Relaxed crystal structures

La2WO6 (Pmn21), relaxed in HSE06:
{"group": "Pmn2_1", "cell": {"a": 16.549, "b": 8.867, "c": 5.518}, "sites": [["La", "2a", 0, 0.0382, 0], ["La", "2a", 0, 0.7109, 0.4143], ["La", "4b", 0.1597, 0.0057, 0.5038], ["La", "4b", 0.1813, 0.341, 0.0357], ["W", "2a", 0, 0.2485, 0.5192], ["W", "4b", 0.168, 0.7298, 0.9864], ["O", "2a", 0, 0.008, 0.5407], ["O", "2a", 0, 0.4469, 0.5329], ["O", "4b", 0.0793, 0.2111, 0.2727], ["O", "4b", 0.0835, 0.2138, 0.7544], ["O", "4b", 0.0955, 0.8736, 0.1685], ["O", "4b", 0.0998, 0.7714, 0.7265], ["O", "4b", 0.111, 0.583, 0.1462], ["O", "4b", 0.2289, 0.5722, 0.856], ["O", "4b", 0.2414, 0.7971, 0.2281], ["O", "4b", 0.2448, 0.8608, 0.7683]]}

TlLaMgWO6 (P21/m), relaxed in HSE06:
{"group": "P2_1/m", "cell": {"a": 5.633, "b": 5.61, "c": 8.14, "beta": 90.29}, "sites": [["Tl", "2e", 0.2426, 0.25, 0], ["La", "2e", 0.242, 0.25, 0.4995], ["Mg", "2e", 0.7467, 0.25, 0.2516], ["W", "2e", 0.7538, 0.25, 0.7468], ["O", "2e", 0.7256, 0.25, 0.9711], ["O", "2e", 0.8035, 0.25, 0.5017], ["O", "4f", 0.0125, 0.5085, 0.2597], ["O", "4f", 0.4883, 0.5122, 0.3001]]}

La4Mg3W3O18 (C2/m), relaxed in HSE06:
{"group": "C2/m", "cell": {"a": 23.535, "b": 7.838, "c": 7.89, "beta": 90.11}, "sites": [["La", "4g", 0, 0.2601, 0], ["La", "4h", 0, 0.2476, 0.5], ["La", "8j", 0.1733, 0.2422, 0.5019], ["W", "4i", 0.0868, 0, 0.2401], ["W", "4i", 0.4128, 0, 0.2396], ["W", "4i", 0.7498, 0, 0.2314], ["Mg", "4i", 0.2496, 0, 0.2308], ["Mg", "4i", 0.588, 0, 0.2489], ["Mg", "4i", 0.9139, 0, 0.244], ["O", "4i", 0.0627, 0, 0.0105], ["O", "4i", 0.4098, 0, 0.0109], ["O", "4i", 0.7366, 0, 0.0146], ["O", "4i", 0.0984, 0, 0.488], ["O", "4i", 0.4344, 0, 0.4872], ["O", "4i", 0.7648, 0, 0.5101], ["O", "4i", 0.0016, 0, 0.303], ["O", "4i", 0.1618, 0, 0.2155], ["O", "4i", 0.3374, 0, 0.2973], ["O", "4i", 0.4991, 0, 0.2], ["O", "4i", 0.6707, 0, 0.3181], ["O", "4i", 0.8283, 0, 0.2428], ["O", "8j", 0.0765, 0.2397, 0.257], ["O", "8j", 0.4226, 0.2395, 0.2593], ["O", "8j", 0.7488, 0.2381, 0.2833]]}

La4Mg3W3O18 (C2), relaxed in HSE06:
{"group": "C2", "cell": {"a": 23.62, "b": 7.809, "c": 7.91, "beta": 90.13}, "sites": [["La", "2a", 0, 0.27, 0], ["La", "2a", 0, 0.7534, 0], ["La", "2b", 0, 0.2415, 0.5], ["La", "2b", 0, 0.7443, 0.5], ["La", "4c", 0.176, 0.2518, 0.5002], ["La", "4c", 0.1724, 0.7635, 0.5029], ["W", "4c", 0.0868, 0.0119, 0.243], ["W", "4c", 0.4131, 0.0105, 0.2421], ["W", "4c", 0.7499, 0.0085, 0.231], ["Mg", "4c", 0.2495, 0.008, 0.2308], ["Mg", "4c", 0.588, 0.0097, 0.2485], ["Mg", "4c", 0.9135, 0.0103, 0.2445], ["O", "4c", 0.0648, -0.0019, 0.0122], ["O", "4c", 0.4129, 0.0307, 0.0128], ["O", "4c", 0.7384, 0.0064, 0.0141], ["O", "4c", 0.095, 0.0444, 0.4882], ["O", "4c", 0.4332, -0.0107, 0.4875], ["O", "4c", 0.7624, 0.0066, 0.5095], ["O", "4c", 0.0016, 0.9889, 0.2971], ["O", "4c", 0.1616, 0.0291, 0.2233], ["O", "4c", 0.3377, 0.9969, 0.2929], ["O", "4c", 0.4989, 0.0387, 0.2127], ["O", "4c", 0.6708, 1.0023, 0.3136], ["O", "4c", 0.8283, 0.0179, 0.2493], ["O", "4c", 0.069, 0.2518, 0.2381], ["O", "4c", 0.0854, 0.7734, 0.2827], ["O", "4c", 0.4148, 0.25, 0.2877], ["O", "4c", 0.4288, 0.772, 0.2374], ["O", "4c", 0.7462, 0.2468, 0.2813], ["O", "4c", 0.7516, 0.7695, 0.2809]]}

La4Mg3W3O18 (P-3), relaxed in HSE06:
{"group": "P-3", "cell": {"a": 5.567, "c": 13.472}, "sites": [["La", "2d", "1/3", "2/3", 0.4162], ["La", "2d", "1/3", "2/3", 0.9055], ["W", "1a", 0, 0, 0], ["W", "2d", "1/3", "2/3", 0.6684], ["Mg", "1b", 0, 0, 0.5], ["Mg", "2d", "1/3", "2/3", 0.1724], ["O", "6g", 0.2267, 0.3289, 0.0753], ["O", "6g", 0.8871, 0.6359, 0.4234], ["O", "6g", 0.4693, 0.0166, 0.2537]]}

La4Mg3W3O18 (P-1), relaxed in HSE06:
{"group": "P-1", "cell": {"a": 5.623, "b": 7.829, "c": 9.563, "alpha": 114.41, "beta": 106.8, "gamma": 90.12}, "sites": [["La", "2i", 0.1631, 0.424, 0.3285], ["La", "2i", 0.1664, 0.903, 0.3259], ["Mg", "1a", 0, 0, 0], ["Mg", "2i", 0.3372, 0.3402, 0.6811], ["W", "1c", 0, 0.5, 0], ["W", "2i", 0.3422, 0.8375, 0.6783], ["O", "2i", 0.029, 0.7343, 0.9876], ["O", "2i", 0.0364, 0.7629, 0.4778], ["O", "2i", 0.1217, 0.9225, 0.7959], ["O", "2i", 0.1617, 0.3905, 0.8432], ["O", "2i", 0.2637, 0.5876, 0.651], ["O", "2i", 0.2992, 0.5878, 0.1903], ["O", "2i", 0.3763, 0.0553, 0.638], ["O", "2i", 0.3529, 0.102, 0.171], ["O", "2i", 0.4769, 0.2864, 0.4829]]}

La4Zn3W3O18 (C2), relaxed in HSE06:
{"group": "C2", "cell": {"a": 23.738, "b": 7.834, "c": 7.931, "beta": 90.13}, "sites": [["La", "2a", 0, 0.27, 0], ["La", "2a", 0, 0.7539, 0], ["La", "2b", 0, 0.2391, 0.5], ["La", "2b", 0, 0.7403, 0.5], ["La", "4c", 0.1763, 0.2523, 0.4999], ["La", "4c", 0.1719, 0.7614, 0.5039], ["W", "4c", 0.0866, 0.013, 0.2443], ["W", "4c", 0.4135, 0.0107, 0.2434], ["W", "4c", 0.7505, 0.0085, 0.2301], ["Zn", "4c", 0.2486, 0.0073, 0.2285], ["Zn", "4c", 0.59, 0.0077, 0.2451], ["Zn", "4c", 0.9131, 0.0094, 0.24], ["O", "4c", 0.0639, 0.9972, 0.0143], ["O", "4c", 0.4125, 0.0365, 0.0148], ["O", "4c", 0.7381, 0.0059, 0.0137], ["O", "4c", 0.0959, 0.0521, 0.4859], ["O", "4c", 0.4342, 0.9863, 0.4857], ["O", "4c", 0.7634, 0.006, 0.509], ["O", "4c", 0.0021, 0.9861, 0.3], ["O", "4c", 0.1607, 0.0364, 0.2186], ["O", "4c", 0.3387, 0.9949, 0.2967], ["O", "4c", 0.4984, 0.0448, 0.213], ["O", "4c", 0.6714, 0.0014, 0.3144], ["O", "4c", 0.8282, 0.02, 0.2458], ["O", "4c", 0.0669, 0.2521, 0.236], ["O", "4c", 0.087, 0.7767, 0.2878], ["O", "4c", 0.4136, 0.2496, 0.2948], ["O", "4c", 0.4298, 0.774, 0.2339], ["O", "4c", 0.7457, 0.2447, 0.2826], ["O", "4c", 0.7521, 0.7715, 0.2817]]}
